Relaxed crystal structures

GeAs (R-3m), relaxed in r2SCAN:
{"group": "R-3m", "cell": {"a": 3.8, "c": 43.542}, "sites": [["Ge", "6c", 0, 0, 0.0282], ["Ge", "6c", 0, 0, 0.4436], ["As", "6c", 0, 0, 0.2793], ["As", "6c", 0, 0, 0.1359]]}

GeAs (P-3m1), relaxed in r2SCAN:
{"group": "P-3m1", "cell": {"a": 3.932, "c": 13.383}, "sites": [["Ge", "2d", "1/3", "2/3", 0.0309], ["Ge", "2c", 0, 0, 0.2986], ["As", "2d", "1/3", "2/3", 0.2131], ["As", "2d", "1/3", "2/3", 0.5464]]}

GeSb (R-3m), relaxed in r2SCAN:
{"group": "R-3m", "cell": {"a": 4.103, "c": 44.562}, "sites": [["Ge", "6c", 0, 0, 0.0275], ["Ge", "6c", 0, 0, 0.4416], ["Sb", "6c", 0, 0, 0.2781], ["Sb", "6c", 0, 0, 0.1369]]}

GeAs (R3m), relaxed in r2SCAN:
{"group": "R3m", "cell": {"a": 3.802, "c": 33.343}, "sites": [["Ge", "3a", 0, 0, 0.0364], ["Ge", "3a", 0, 0, 0.9627], ["Ge", "3a", 0, 0, 0.8102], ["As", "3a", 0, 0, 0.5962], ["As", "3a", 0, 0, 0.4033], ["As", "3a", 0, 0, 0.1769]]}

GeSb (R3m), relaxed in r2SCAN:
{"group": "R3m", "cell": {"a": 4.121, "c": 33.656}, "sites": [["Ge", "3a", 0, 0, 0.0358], ["Ge", "3a", 0, 0, 0.9629], ["Ge", "3a", 0, 0, 0.8092], ["Sb", "3a", 0, 0, 0.5935], ["Sb", "3a", 0, 0, 0.4054], ["Sb", "3a", 0, 0, 0.18]]}
